Relaxed point defects in Ga27As26N (P1)

Each is one defect in a periodic cell, named by the atoms that it adds and removes. Nearby atoms may have rearranged, and its site needn't be the most stable one. Unless it was free, the lattice is the bulk crystal's, which may come from another functional.

Sn in place of one Ga atom (As52Ga53N2Sn, charge -1), loosely relaxed in r2SCAN:
108
Lattice="-13.7637 0.0011 0.0001 -5.7343 13.1321 0.0014 -1.1463 -5.314 -13.2642" pbc="T T T"
Ga -8.039 -5.289 -13.26
As -13.777 5.424 -12.866
As -6.856 5.503 -12.946
Ga -18.344 4.642 -12.785
Ga -11.458 4.683 -12.766
As -4.563 2.234 -12.393
As -11.46 2.271 -12.374
Ga -16.029 1.434 -12.269
Ga -9.159 1.463 -12.26
As -16.06 -0.945 -11.756
Ga -13.734 -1.738 -11.733
Ga -6.885 -1.738 -11.706
As -9.205 -0.929 -11.696
As -13.771 -4.166 -11.436
As -6.911 -4.165 -11.408
Ga -17.219 8.126 -11.341
Ga -10.326 8.241 -11.308
Ga -8.008 5.043 -10.863
As -17.199 5.717 -10.928
As -10.307 5.822 -10.932
Ga -14.92 4.876 -10.756
As -7.997 2.671 -10.53
As -14.926 2.445 -10.35
Ga -12.594 1.721 -10.271
Ga -5.768 1.753 -10.321
As -12.641 -0.676 -9.825
As -5.793 -0.645 -9.81
Ga -10.283 -1.508 -9.48
Ga -3.361 -1.276 -9.512
As -16.079 9.193 -9.472
As -3.428 -3.77 -9.44
Ga -13.778 8.397 -9.31
Ga -6.889 8.463 -9.329
As -6.858 6.049 -8.966
As -13.723 5.979 -8.95
Ga -18.331 5.182 -8.835
Ga -11.396 5.194 -8.835
As -11.369 2.78 -8.447
As -4.568 2.751 -8.437
Ga -16.093 1.683 -8.279
Sn -8.912 1.537 -8.245
N -2.347 -0.354 -7.981
Ga -7.333 -1.114 -7.865
Ga -14.155 -1.013 -7.881
N -9.336 -0.866 -7.902
As -12.677 9.594 -7.503
As -19.568 9.663 -7.517
Ga -17.26 8.763 -7.389
Ga -10.363 8.803 -7.394
As -17.235 6.342 -7.002
As -10.331 6.397 -7.001
Ga -14.945 5.484 -6.901
Ga -8.021 5.644 -6.86
As -14.94 3.045 -6.531
Ga -12.605 2.33 -6.391
As -7.999 3.297 -6.384
Ga -5.769 2.362 -6.335
Ga -10.287 -0.993 -6.206
Ga -3.366 -0.768 -6.248
As -12.647 -0.097 -6.126
As -5.794 -0.079 -6.147
As -9.172 9.96 -5.609
As -16.09 9.805 -5.531
Ga -13.797 9.003 -5.426
Ga -6.895 9.113 -5.415
As -13.789 6.592 -5.043
As -6.868 6.72 -5.025
Ga -4.598 5.845 -4.901
Ga -11.472 5.852 -4.918
As -4.565 3.439 -4.504
As -11.463 3.45 -4.536
Ga -16.026 2.656 -4.377
Ga -9.16 2.66 -4.365
As -9.196 0.207 -4.251
As -2.31 0.229 -4.2
Ga -6.873 -0.568 -4.006
Ga -13.747 -0.526 -3.989
As -12.638 10.152 -3.593
As -5.743 10.201 -3.569
Ga -10.32 9.419 -3.495
Ga -17.226 9.363 -3.432
As -17.21 6.954 -3.062
As -10.307 6.993 -3.105
Ga -8.02 6.159 -2.953
Ga -14.916 6.149 -2.928
As -14.907 3.755 -2.497
As -8.038 3.756 -2.486
Ga -5.738 2.944 -2.421
Ga -12.595 2.99 -2.435
Ga -3.446 -0.255 -2.057
Ga -10.295 -0.247 -2.087
As -5.759 0.517 -2.114
As -12.595 0.58 -2.144
As -16.05 10.483 -1.612
As -9.179 10.48 -1.616
Ga -13.759 9.665 -1.48
Ga -6.883 9.669 -1.482
As -13.748 7.257 -1.1
As -6.881 7.252 -1.101
Ga -11.436 6.505 -0.983
Ga -4.584 6.454 -0.964
As -11.457 4.093 -0.574
As -4.609 4.051 -0.559
Ga -9.159 3.288 -0.35
Ga -2.302 3.274 -0.383
As -9.184 0.843 -0.172
As -2.299 0.85 -0.174
Ga -13.746 0.083 -0.058

Sn in place of one Ga atom (As52Ga53N2Sn, atomic moments summing to 0.6 μB), loosely relaxed in r2SCAN:
108
Lattice="-13.7637 0.0011 0.0001 -5.7343 13.1321 0.0014 -1.1463 -5.314 -13.2642" pbc="T T T"
As -13.781 5.416 -12.868
As -6.88 5.46 -12.913
Ga -18.353 4.648 -12.778
Ga -11.465 4.672 -12.774
As -4.584 2.235 -12.402
As -11.468 2.26 -12.387
Ga -16.053 1.43 -12.275
Ga -9.175 1.435 -12.279
As -16.056 -0.948 -11.763
Ga -13.732 -1.746 -11.732
Ga -6.854 -1.746 -11.73
As -9.18 -0.947 -11.741
As -13.77 -4.174 -11.428
As -6.901 -4.168 -11.419
Ga -17.204 8.168 -11.325
Ga -10.32 8.225 -11.311
As -17.206 5.748 -10.928
As -10.319 5.803 -10.931
Ga -14.938 4.886 -10.766
Ga -8.034 4.989 -10.815
As -8.002 2.575 -10.483
As -14.959 2.455 -10.364
Ga -12.645 1.725 -10.314
Ga -5.734 1.723 -10.312
As -12.625 -0.662 -9.832
As -5.756 -0.665 -9.822
Ga -10.227 -1.411 -9.514
Ga -3.325 -1.295 -9.514
As -16.069 9.277 -9.456
As -9.159 9.346 -9.444
Ga -13.79 8.435 -9.326
Ga -6.893 8.447 -9.33
As -13.779 6.026 -8.962
As -6.856 6.024 -8.965
Ga -18.32 5.185 -8.836
Ga -11.464 5.272 -8.849
As -4.544 2.751 -8.452
As -11.535 2.865 -8.465
Sn -9.176 1.635 -8.271
Ga -16.079 1.67 -8.279
N -2.324 -0.365 -7.981
Ga -7.236 -1.139 -7.863
Ga -14.134 -1.026 -7.882
N -9.215 -0.647 -7.937
As -19.572 9.648 -7.519
As -12.669 9.577 -7.501
Ga -17.26 8.783 -7.395
Ga -10.347 8.791 -7.395
As -17.239 6.36 -7.006
As -10.339 6.379 -7.004
Ga -14.957 5.489 -6.901
Ga -8.042 5.578 -6.892
As -14.971 3.05 -6.52
Ga -12.655 2.334 -6.362
Ga -5.734 2.33 -6.365
As -8.005 3.186 -6.43
Ga -10.233 -0.912 -6.208
Ga -3.333 -0.786 -6.244
As -12.63 -0.09 -6.131
As -5.758 -0.094 -6.137
As -16.07 9.857 -5.569
As -9.168 9.944 -5.609
Ga -13.797 9.004 -5.425
Ga -6.903 9.068 -5.427
As -13.793 6.592 -5.051
As -6.894 6.662 -5.038
Ga -11.481 5.843 -4.917
Ga -4.605 5.841 -4.913
As -11.469 3.437 -4.533
As -4.587 3.434 -4.515
Ga -16.05 2.645 -4.372
Ga -9.171 2.633 -4.363
As -9.183 0.197 -4.214
As -2.297 0.218 -4.199
Ga -13.737 -0.553 -3.995
Ga -6.858 -0.577 -3.999
As -12.638 10.146 -3.593
As -5.748 10.17 -3.581
Ga -17.216 9.384 -3.46
Ga -10.322 9.409 -3.496
As -17.21 6.968 -3.09
As -10.323 6.984 -3.103
Ga -8.042 6.148 -2.951
Ga -14.924 6.141 -2.94
As -14.91 3.746 -2.507
As -8.04 3.747 -2.501
Ga -5.742 2.937 -2.426
Ga -12.603 2.963 -2.428
Ga -10.312 -0.27 -2.064
Ga -3.438 -0.27 -2.059
As -12.611 0.546 -2.13
As -5.748 0.513 -2.114
As -16.054 10.464 -1.61
As -9.178 10.467 -1.619
Ga -13.76 9.655 -1.481
Ga -6.884 9.659 -1.484
As -13.765 7.247 -1.105
As -6.887 7.245 -1.109
Ga -11.457 6.486 -0.989
Ga -4.585 6.461 -0.99
As -11.461 4.075 -0.576
As -4.591 4.055 -0.581
Ga -9.167 3.263 -0.375
Ga -2.29 3.259 -0.391
As -9.177 0.828 -0.171
As -2.298 0.836 -0.173
Ga -6.885 0.015 0
Ga -13.756 0.052 -0.031

Sn in place of one Ga atom (As130Ga134N5Sn, charge +1), relaxed in r2SCAN:
270
Lattice="-6.8831 -7.817 13.2629 -12.6162 13.1326 0.0014 -14.9099 -5.3128 -13.2642" pbc="T T T"
As -13.77 -4.173 -11.418
As -24.076 5.776 -10.918
Ga -21.812 4.897 -10.763
As -21.828 2.468 -10.351
Ga -19.512 1.728 -10.302
As -19.513 -0.657 -9.826
Ga -17.088 -1.304 -9.517
As -17.182 -3.791 -9.432
Ga -14.919 -4.703 -9.322
As -27.509 6.009 -8.954
As -20.625 6.005 -8.956
Ga -25.199 5.19 -8.838
Ga -18.313 5.19 -8.834
As -25.192 2.757 -8.447
As -18.307 2.754 -8.447
Ga -22.963 1.674 -8.281
Ga -16.079 1.667 -8.286
N -22.974 -0.363 -7.98
N -16.092 -0.369 -7.985
Ga -21.022 -1.036 -7.881
Ga -14.142 -1.042 -7.892
As -20.722 -3.488 -7.508
As -13.833 -3.493 -7.516
Ga -18.4 -4.331 -7.396
Ga -11.514 -4.342 -7.409
As -18.382 -6.758 -7.006
As -24.114 6.369 -7.009
As -17.232 6.374 -7.007
Ga -16.102 -7.642 -6.909
Ga -21.834 5.49 -6.91
As -28.729 3.054 -6.531
As -21.845 3.054 -6.529
As -14.963 3.056 -6.532
Ga -26.41 2.332 -6.374
Ga -19.525 2.336 -6.373
Ga -12.644 2.345 -6.383
Ga -17.107 -0.798 -6.257
Ga -10.24 -0.817 -6.29
Ga -23.98 -0.788 -6.244
As -26.407 -0.086 -6.132
As -19.528 -0.084 -6.133
As -12.646 -0.076 -6.141
As -24.087 -3.188 -5.601
As -17.201 -3.195 -5.61
As -10.314 -3.202 -5.618
Ga -14.953 -4.118 -5.452
Ga -21.834 -4.102 -5.434
Ga -20.675 9.015 -5.446
As -21.824 -6.518 -5.055
As -14.944 -6.527 -5.057
As -20.675 6.605 -5.056
Ga -19.515 -7.288 -4.913
Ga -25.252 5.837 -4.921
Ga -18.361 5.848 -4.914
As -19.508 -9.695 -4.531
As -25.244 3.434 -4.532
As -18.361 3.441 -4.529
As -11.478 3.449 -4.536
Ga -29.819 2.638 -4.394
Ga -22.939 2.639 -4.394
Ga -16.057 2.642 -4.398
As -9.1 0.252 -4.318
As -29.824 0.213 -4.204
As -22.943 0.216 -4.203
As -16.084 0.215 -4.209
Ga -27.505 -0.577 -3.993
Ga -20.625 -0.578 -3.995
Ga -13.78 -0.594 -4.034
Ga -6.794 -0.593 -3.999
As -27.553 -2.984 -3.589
As -20.67 -2.983 -3.591
As -13.798 -2.991 -3.597
As -6.902 -2.993 -3.597
Ga -11.495 -3.758 -3.535
Ga -25.237 -3.723 -3.49
Ga -18.355 -3.725 -3.498
Ga -17.19 9.415 -3.495
As -18.357 -6.145 -3.096
As -24.09 6.968 -3.099
As -17.208 6.995 -3.096
Ga -16.076 -6.988 -2.95
Ga -21.8 6.137 -2.95
Ga -22.952 -6.984 -2.947
Ga -14.926 6.157 -2.949
As -28.687 3.746 -2.522
As -21.803 3.741 -2.519
As -14.933 3.757 -2.521
As -8.023 3.752 -2.513
Ga -20.646 -10.191 -2.432
Ga -26.385 2.941 -2.433
Ga -19.5 2.941 -2.431
Ga -12.622 3 -2.435
Ga -30.958 -0.275 -2.061
Ga -24.08 -0.279 -2.061
Ga -17.208 -0.279 -2.057
Sn -10.314 -0.271 -2.06
Ga -3.417 -0.277 -2.059
As -26.387 0.519 -2.113
As -19.512 0.52 -2.112
As -5.729 0.522 -2.109
As -12.764 0.566 -2.117
As -10.329 -2.81 -1.593
As -24.093 -2.67 -1.611
As -17.214 -2.668 -1.614
As -16.056 10.466 -1.611
Ga -28.674 -3.471 -1.478
Ga -21.795 -3.474 -1.481
Ga -14.923 -3.484 -1.484
Ga -7.979 -3.509 -1.474
Ga -13.755 9.658 -1.476
As -21.799 -5.88 -1.103
As -14.919 -5.887 -1.105
As -20.643 7.226 -1.096
As -13.77 7.25 -1.101
Ga -19.491 -6.654 -0.986
Ga -12.612 -6.657 -0.986
Ga -26.366 -6.65 -0.983
Ga -18.328 6.472 -0.984
Ga -11.458 6.495 -0.987
As -19.497 -9.068 -0.586
As -25.231 4.063 -0.586
As -18.347 4.061 -0.583
As -11.466 4.076 -0.575
Ga -24.074 -9.877 -0.398
Ga -17.202 -9.883 -0.403
Ga -22.935 3.249 -0.398
Ga -16.051 3.256 -0.392
Ga -9.159 3.309 -0.386
As -29.819 0.826 -0.171
As -22.94 0.825 -0.172
As -16.077 0.829 -0.161
As -2.289 0.829 -0.167
As -9.108 0.884 -0.055
Ga -21.786 -13.116 -0.001
Ga -27.522 0.015 -0.002
Ga -20.642 0.013 0.002
Ga -6.82 -0.008 0.014
Ga -13.796 0.002 0.051
As -27.544 -2.399 0.396
As -20.665 -2.401 0.395
As -13.795 -2.414 0.4
As -6.893 -2.414 0.405
As -12.632 10.733 0.4
Ga -25.232 -3.157 0.499
Ga -18.354 -3.158 0.497
Ga -11.493 -3.177 0.545
Ga -17.186 9.967 0.498
Ga -10.318 9.975 0.497
As -25.227 -5.567 0.88
As -18.345 -5.568 0.873
As -11.464 -5.585 0.883
As -17.192 7.56 0.878
As -10.313 7.565 0.877
Ga -22.929 -6.382 1
Ga -16.051 -6.39 0.995
Ga -21.777 6.734 1.01
Ga -14.892 6.746 1.004
Ga -8.012 6.759 1.003
Ga -20.617 -9.567 1.525
As -22.941 -8.763 1.503
As -16.062 -8.769 1.495
Ga -26.352 3.565 1.526
Ga -19.463 3.565 1.533
Ga -12.588 3.578 1.538
Ga -5.694 3.567 1.532
As -21.793 4.356 1.505
As -14.914 4.365 1.505
As -8.019 4.38 1.519
As -26.386 1.142 1.842
As -19.511 1.141 1.849
As -5.728 1.141 1.86
As -12.631 1.151 1.855
Ga -30.955 0.385 1.951
Ga -24.072 0.385 1.953
Ga -17.201 0.387 1.971
Ga -10.332 0.381 2.02
Ga -3.411 0.384 1.963
As -24.076 -2.042 2.346
As -17.199 -2.043 2.344
As -3.431 -2.044 2.348
As -10.311 -2.049 2.358
Ga -21.813 -2.928 2.501
Ga -14.942 -2.936 2.517
Ga -8.046 -2.934 2.516
Ga -13.782 10.208 2.505
As -21.827 -5.357 2.907
As -14.948 -5.367 2.904
As -8.063 -5.363 2.909
As -13.797 7.776 2.911
Ga -19.513 -6.094 2.952
Ga -12.634 -6.104 2.965
Ga -18.358 7.04 2.961
Ga -11.48 7.044 2.96
As -19.516 -8.477 3.429
As -12.634 -8.484 3.433
As -18.366 4.658 3.436
As -11.486 4.66 3.439
Ga -17.093 -9.126 3.734
As -29.8 1.519 3.82
As -22.923 1.519 3.824
As -16.041 1.524 3.829
As -9.153 1.524 3.848
Ga -22.822 4.008 3.752
Ga -15.942 4.014 3.754
Ga -9.063 4.016 3.757
Ga -27.535 0.608 3.938
Ga -20.659 0.609 3.946
Ga -13.781 0.613 3.955
Ga -6.889 0.608 3.952
As -20.629 -1.813 4.307
As -13.746 -1.811 4.305
As -6.863 -1.814 4.31
Ga -18.319 -2.628 4.427
Ga -11.438 -2.638 4.443
Ga -4.549 -2.632 4.432
As -18.308 -5.066 4.808
As -11.428 -5.071 4.817
As -17.163 8.067 4.819
Ga -16.083 -6.153 4.973
Ga -9.195 -6.15 4.984
Ga -14.933 6.985 4.983
N -16.095 -8.19 5.265
N -21.822 4.947 5.279
N -14.944 4.949 5.283
Ga -14.143 -8.861 5.373
Ga -19.87 4.277 5.384
Ga -12.993 4.277 5.386
As -26.454 1.821 5.747
As -19.575 1.823 5.751
As -12.692 1.823 5.755
Ga -24.13 0.98 5.863
Ga -17.253 0.985 5.868
Ga -10.373 0.983 5.884
As -17.233 -1.442 6.25
As -10.352 -1.446 6.259
Ga -21.836 -2.322 6.356
Ga -14.954 -2.313 6.355
Ga -8.071 -2.324 6.362
As -14.957 -4.755 6.718
As -8.081 -4.763 6.733
Ga -12.638 -5.486 6.893
Ga -18.377 7.644 6.894
Ga -22.82 4.517 7.015
Ga -15.95 4.523 7.018
As -12.631 -7.907 7.116
As -18.377 5.227 7.132
As -22.933 2.118 7.649
As -16.053 2.122 7.651
Ga -20.676 1.211 7.829
Ga -13.801 1.212 7.831
As -20.677 -1.206 8.207
As -13.793 -1.207 8.208
Ga -18.363 -1.954 8.346
Ga -11.482 -1.973 8.353
As -11.473 -4.381 8.732
Ga -9.166 -5.182 8.871
Ga -16.045 -5.122 8.861
As -9.176 -7.606 9.058
Ga -19.472 4.737 9.272
As -19.519 2.33 9.675
Ga -17.199 1.603 9.768
As -17.204 -0.822 10.168
As -10.327 -0.831 10.17
Ga -14.921 -1.661 10.318
As -8.038 -4.071 10.744
Ga -12.601 -4.871 10.835
As -18.357 5.832 11.153
As -16.061 2.648 11.653
As -13.766 -0.566 12.163
As -11.462 -3.752 12.684

Sn in place of one Ga atom (As52Ga53N2Sn, charge +1), relaxed in HSE06:
108
Lattice="-13.7637 0.0011 0.0001 -5.7343 13.1321 0.0014 -1.1463 -5.314 -13.2642" pbc="T T T"
Ga -13.711 7.814 -13.259
Ga -6.917 7.819 -13.223
As -13.777 5.408 -12.865
As -6.908 5.405 -12.87
Ga -11.459 4.654 -12.769
Ga -18.373 4.638 -12.723
As -11.46 2.244 -12.396
As -4.584 2.227 -12.389
Ga -16.047 1.427 -12.265
Ga -9.164 1.438 -12.266
As -16.062 -0.953 -11.762
As -9.168 -0.942 -11.76
Ga -6.847 -1.75 -11.735
Ga -13.74 -1.744 -11.732
As -13.78 -4.17 -11.419
As -6.886 -4.174 -11.41
Ga -17.219 8.194 -11.255
Ga -10.313 8.202 -11.292
As -17.192 5.765 -10.913
As -10.315 5.772 -10.921
Ga -14.931 4.88 -10.757
Ga -8.058 4.887 -10.756
As -14.946 2.45 -10.358
As -8.063 2.455 -10.356
Ga -12.629 1.725 -10.313
Ga -5.752 1.716 -10.303
As -12.635 -0.659 -9.836
As -5.752 -0.666 -9.829
Ga -10.212 -1.303 -9.526
Ga -3.326 -1.305 -9.513
As -16.038 9.34 -9.429
As -9.156 9.339 -9.436
Ga -13.779 8.419 -9.32
Ga -6.898 8.426 -9.318
As -13.751 5.998 -8.957
As -6.864 6.004 -8.962
Ga -18.324 5.181 -8.831
Ga -11.44 5.185 -8.841
As -4.544 2.745 -8.454
As -11.425 2.75 -8.458
Ga -16.081 1.662 -8.285
Ga -9.203 1.662 -8.29
N -9.214 -0.375 -7.997
N -2.325 -0.372 -7.989
Ga -14.146 -1.04 -7.895
Ga -7.267 -1.046 -7.894
As -19.578 9.639 -7.517
As -12.694 9.634 -7.521
Ga -17.261 8.795 -7.398
Ga -10.374 8.794 -7.404
As -17.235 6.366 -7.012
As -10.355 6.365 -7.017
Ga -14.958 5.487 -6.907
Ga -8.074 5.499 -6.914
As -8.078 3.056 -6.551
As -14.968 3.047 -6.535
Ga -12.647 2.34 -6.39
Ga -5.76 2.332 -6.382
Ga -10.238 -0.813 -6.298
Ga -3.334 -0.8 -6.266
As -5.755 -0.09 -6.158
As -12.645 -0.081 -6.149
As -16.052 9.932 -5.619
As -9.177 9.934 -5.623
Ga -13.8 9.016 -5.45
Ga -6.929 9.015 -5.451
As -13.797 6.603 -5.058
As -6.914 6.601 -5.058
Ga -4.607 5.836 -4.923
Ga -11.484 5.855 -4.92
As -11.481 3.442 -4.544
As -4.597 3.431 -4.538
Ga -16.056 2.637 -4.397
Ga -9.168 2.692 -4.409
As -9.112 0.247 -4.315
As -2.314 0.208 -4.219
Ga -13.77 -0.598 -4.038
Ga -6.805 -0.592 -4.008
As -12.641 10.138 -3.604
As -5.771 10.136 -3.601
Ga -17.232 9.38 -3.533
Ga -10.319 9.406 -3.503
As -17.223 6.973 -3.097
As -10.333 6.985 -3.093
Ga -14.934 6.151 -2.955
Ga -8.048 6.154 -2.952
As -8.027 3.749 -2.525
As -14.933 3.752 -2.524
Ga -5.726 2.942 -2.436
Ga -12.625 2.992 -2.445
Sn -10.314 -0.278 -2.065
Ga -3.429 -0.285 -2.064
As -5.734 0.517 -2.118
As -12.747 0.557 -2.121
As -16.065 10.33 -1.597
As -9.182 10.455 -1.62
Ga -13.718 9.631 -1.481
Ga -6.89 9.65 -1.486
As -13.769 7.23 -1.107
As -6.893 7.247 -1.108
Ga -11.459 6.472 -0.986
Ga -4.59 6.469 -0.986
As -11.467 4.055 -0.581
As -4.584 4.053 -0.585
Ga -9.162 3.301 -0.4
Ga -2.287 3.252 -0.393
As -2.317 0.826 -0.164
As -9.121 0.875 -0.072

Sn in place of one Ga atom (As52Ga53N2Sn, atomic moments summing to 0.6 μB), relaxed in HSE06:
108
Lattice="-13.7637 0.0011 0.0001 -5.7343 13.1321 0.0014 -1.1463 -5.314 -13.2642" pbc="T T T"
As -10.247 -4.429 -13.257
Ga -13.703 7.824 -13.239
Ga -6.908 7.829 -13.221
As -13.764 5.413 -12.856
As -6.895 5.413 -12.867
Ga -11.448 4.654 -12.757
Ga -18.36 4.637 -12.719
As -11.446 2.241 -12.389
As -4.578 2.224 -12.38
Ga -16.04 1.423 -12.265
Ga -9.147 1.437 -12.262
As -16.055 -0.959 -11.773
As -9.159 -0.945 -11.787
Ga -13.731 -1.743 -11.736
Ga -6.836 -1.748 -11.726
As -13.765 -4.169 -11.411
As -6.868 -4.172 -11.393
Ga -10.298 8.208 -11.264
Ga -17.202 8.201 -11.206
As -17.186 5.766 -10.902
As -10.301 5.772 -10.908
Ga -14.923 4.884 -10.751
Ga -8.041 4.89 -10.754
As -14.938 2.452 -10.359
As -8.053 2.466 -10.356
Ga -12.622 1.722 -10.307
Ga -5.745 1.711 -10.292
As -12.63 -0.664 -9.839
As -5.74 -0.671 -9.816
Ga -10.201 -1.291 -9.553
Ga -3.311 -1.294 -9.514
As -16.035 9.35 -9.394
As -9.137 9.344 -9.415
Ga -13.775 8.431 -9.307
Ga -6.88 8.433 -9.31
As -13.744 6.007 -8.951
As -6.852 6.01 -8.958
Ga -18.313 5.183 -8.821
Ga -11.435 5.186 -8.83
As -11.418 2.756 -8.456
As -4.532 2.748 -8.448
Ga -16.069 1.665 -8.285
Ga -9.195 1.664 -8.298
N -9.205 -0.367 -8.041
N -2.305 -0.365 -7.998
Ga -14.134 -1.035 -7.895
Ga -7.27 -1.039 -7.89
As -19.561 9.641 -7.507
As -12.679 9.637 -7.509
Ga -17.242 8.805 -7.361
Ga -10.361 8.8 -7.384
As -17.222 6.368 -7
As -10.336 6.366 -7.012
Ga -14.946 5.485 -6.899
Ga -8.057 5.496 -6.908
As -8.069 3.06 -6.561
As -14.953 3.044 -6.532
Ga -12.634 2.326 -6.386
Ga -5.756 2.321 -6.382
Ga -10.213 -0.793 -6.328
Ga -3.321 -0.779 -6.271
As -5.74 -0.101 -6.167
As -12.638 -0.093 -6.144
As -9.163 9.944 -5.606
As -16.042 9.951 -5.589
Ga -13.792 9.024 -5.44
Ga -6.916 9.022 -5.441
As -13.782 6.604 -5.052
As -6.9 6.606 -5.053
Ga -11.47 5.845 -4.917
Ga -4.597 5.832 -4.913
As -11.468 3.431 -4.539
As -4.591 3.425 -4.537
Ga -16.049 2.625 -4.396
Ga -9.155 2.656 -4.425
As -9.109 0.214 -4.336
As -2.307 0.199 -4.198
Ga -13.762 -0.59 -4.029
Ga -6.801 -0.586 -4.019
As -12.625 10.142 -3.595
As -5.756 10.143 -3.593
Ga -17.216 9.386 -3.513
Ga -10.305 9.405 -3.492
As -17.215 6.972 -3.086
As -10.323 6.981 -3.086
Ga -8.038 6.143 -2.951
Ga -14.926 6.15 -2.951
As -14.926 3.75 -2.53
As -8.029 3.736 -2.542
Ga -5.724 2.938 -2.435
Ga -12.621 2.974 -2.443
As -12.738 0.546 -2.109
As -5.736 0.514 -2.111
Ga -3.425 -0.275 -2.044
Sn -10.271 -0.231 -2.034
As -16.06 10.352 -1.582
As -9.173 10.459 -1.606
Ga -13.718 9.642 -1.475
Ga -6.877 9.654 -1.481
As -13.761 7.237 -1.105
As -6.887 7.247 -1.109
Ga -11.452 6.466 -0.979
Ga -4.584 6.465 -0.978
As -11.456 4.047 -0.586
As -4.581 4.049 -0.583
Ga -9.147 3.292 -0.407
Ga -2.282 3.251 -0.401
As -2.313 0.826 -0.139

Sn in place of one Ga atom (As52Ga53N2Sn, charge -1), loosely relaxed in HSE06:
108
Lattice="-13.7637 0.0011 0.0001 -5.7343 13.1321 0.0014 -1.1463 -5.314 -13.2642" pbc="T T T"
Ga -8.172 -5.261 -13.248
Ga -1.178 -5.275 -13.187
As -6.885 5.427 -12.862
As -13.763 5.441 -12.843
Ga -18.341 4.649 -12.7
Ga -11.457 4.681 -12.746
As -4.572 2.23 -12.373
As -11.447 2.264 -12.384
Ga -16.033 1.427 -12.26
Ga -9.16 1.422 -12.266
As -16.048 -0.955 -11.758
As -9.175 -0.962 -11.786
Ga -6.856 -1.761 -11.723
Ga -13.721 -1.748 -11.73
As -13.737 -4.165 -11.389
As -6.928 -4.183 -11.422
Ga -17.122 8.244 -11.383
Ga -10.353 8.214 -11.281
As -17.179 5.807 -10.894
As -10.298 5.78 -10.895
Ga -14.932 4.887 -10.757
Ga -8.033 4.898 -10.759
As -8.048 2.46 -10.365
Ga -12.617 1.728 -10.303
Ga -5.736 1.711 -10.296
As -14.936 2.454 -10.349
As -12.615 -0.654 -9.827
As -5.736 -0.671 -9.828
Ga -10.186 -1.305 -9.549
Ga -3.309 -1.303 -9.511
As -16.042 9.343 -9.434
As -9.158 9.34 -9.428
Ga -13.784 8.435 -9.313
Ga -6.878 8.458 -9.311
As -6.848 6.032 -8.966
As -13.75 6.007 -8.948
Ga -18.304 5.201 -8.828
Ga -11.44 5.191 -8.822
As -11.42 2.753 -8.44
As -4.533 2.755 -8.449
Ga -16.07 1.669 -8.277
Ga -9.184 1.678 -8.302
N -9.185 -0.36 -8.053
N -2.309 -0.365 -7.99
Ga -14.117 -1.014 -7.869
Ga -7.256 -1.042 -7.906
As -12.693 9.639 -7.507
As -19.57 9.654 -7.489
Ga -17.241 8.814 -7.383
Ga -10.37 8.808 -7.385
As -17.225 6.373 -6.995
As -10.343 6.375 -7.003
Ga -14.947 5.494 -6.89
Ga -8.053 5.522 -6.922
As -8.075 3.087 -6.553
As -14.96 3.051 -6.517
Ga -12.638 2.327 -6.363
Ga -5.764 2.331 -6.384
Ga -10.15 -0.764 -6.307
Ga -3.343 -0.789 -6.283
As -5.738 -0.094 -6.177
As -12.637 -0.086 -6.094
As -16.054 9.949 -5.584
As -9.166 9.947 -5.606
Ga -13.805 9.029 -5.433
Ga -6.912 9.037 -5.409
As -13.786 6.61 -5.038
As -6.911 6.612 -5.047
Ga -4.614 5.821 -4.918
Ga -11.473 5.852 -4.901
As -11.476 3.445 -4.517
As -4.607 3.426 -4.537
As -8.962 0.313 -4.394
Ga -2.304 2.64 -4.384
Ga -9.143 2.72 -4.398
As -2.394 0.218 -4.213
Ga -6.742 -0.585 -3.999
Ga -13.844 -0.522 -3.97
As -12.632 10.141 -3.582
As -5.745 10.172 -3.579
Ga -17.205 9.334 -3.461
Ga -10.315 9.413 -3.484
Sn -10.91 -0.838 -3.081
As -17.237 6.922 -3.081
As -10.323 6.988 -3.072
Ga -8.038 6.145 -2.934
Ga -14.939 6.154 -2.937
As -14.941 3.768 -2.518
As -8.033 3.75 -2.488
Ga -5.738 2.931 -2.432
Ga -12.63 3.018 -2.399
As -5.761 0.516 -2.061
As -12.808 0.639 -2.054
Ga -3.461 -0.266 -2.029
As -9.174 10.467 -1.599
Ga -6.873 9.669 -1.48
As -16.01 10.29 -1.524
Ga -13.696 9.622 -1.439
As -13.739 7.218 -1.096
As -6.885 7.262 -1.1
Ga -11.436 6.448 -0.959
Ga -4.588 6.455 -0.96
As -11.413 4.048 -0.558
As -4.588 4.041 -0.573
As -9.33 0.699 -0.351
Ga -9.149 3.109 -0.365
Ga -2.288 3.251 -0.385
As -2.327 0.827 -0.128
